Relaxed structures: P63mc PbI2(0001) [4H polytype] on P63/m PrBr3(10-10)

2 cells of PbI2(0001) on 1 of PrBr3(10-10), with [11-20] along [0001]; the film is strained by +0.2% and −2.8% in the plane and +1.3% along its normal. The learned potential PET-MAD placed the film on the substrate, for up to three pairs of terminations. DFT then relaxed up to 6 Å on each side of the interface, with the rest of the substrate held and the rest of the film rigid, and the same atoms of each slab alone.

The interface (18 Br, 16 I, 8 Pb and 6 Pr atoms), relaxed in r2SCAN+rVV10:
48
Lattice="4.4416 0 0 0 7.9343 0 0 0 61.44" pbc="T T F"
Br 1.114 4.937 6.895
Br 1.115 1.821 8.387
Pr 3.337 3.993 8.699
Br 3.334 7.062 9.018
Br 1.113 4.796 10.68
Pr 1.11 7.913 10.98
Br 3.33 2.075 11.219
Br 3.331 6.673 12.714
Br 1.11 1.261 13.896
Br 1.11 5.832 15.353
Pr 3.331 0 15.596
Br 3.331 3.126 15.944
Br 1.11 0.841 17.537
Pr 1.11 3.967 17.886
Br 3.331 6.069 18.128
Br 3.331 2.706 19.585
Br 1.11 5.228 20.767
Br 1.111 1.908 22.256
Pr 3.332 4.003 22.496
Br 3.333 7.12 22.735
Br 1.112 4.855 24.426
Pr 1.112 7.926 24.695
Br 3.332 2.144 25.081
Br 3.334 6.923 26.431
I 3.35 4.311 29.237
I 1.124 0.479 29.277
Pb 1.129 5.716 31.125
Pb 3.347 1.778 31.207
I 1.126 3.163 33.095
I 3.35 7.039 33.052
I 1.137 0.524 36.4
I 3.358 4.491 36.4
Pb 1.136 3.143 38.314
Pb 3.357 7.11 38.314
I 3.359 1.799 40.23
I 1.138 5.766 40.23
I 1.168 0.461 43.556
I 3.389 4.428 43.556
Pb 3.391 1.81 45.47
Pb 1.17 5.777 45.47
I 1.168 3.153 47.386
I 3.389 7.12 47.386
I 1.175 0.551 50.706
I 3.396 4.518 50.706
Pb 1.167 3.169 52.617
Pb 3.388 7.136 52.617
I 3.382 1.819 54.537
I 1.161 5.786 54.537

The strained slab of P63mc PbI2(0001) [4H polytype] alone (16 I and 8 Pb atoms), relaxed in r2SCAN+rVV10:
24
Lattice="4.4416 0 0 0 7.9343 0 0 0 38.4" pbc="T T F"
I 1.141 0.393 6.545
I 3.362 4.363 6.549
Pb 3.361 1.749 8.463
Pb 1.141 5.717 8.466
I 1.14 3.1 10.376
I 3.361 7.072 10.377
I 1.143 0.516 13.719
I 3.364 4.484 13.719
Pb 1.142 3.136 15.633
Pb 3.362 7.103 15.633
I 3.364 1.791 17.549
I 1.144 5.758 17.549
I 1.173 0.454 20.875
I 3.394 4.421 20.875
Pb 3.396 1.802 22.789
Pb 1.175 5.769 22.789
I 1.173 3.146 24.705
I 3.394 7.113 24.705
I 1.18 0.544 28.025
I 3.401 4.511 28.025
Pb 1.173 3.162 29.936
Pb 3.393 7.129 29.936
I 3.387 1.812 31.855
I 1.167 5.779 31.855
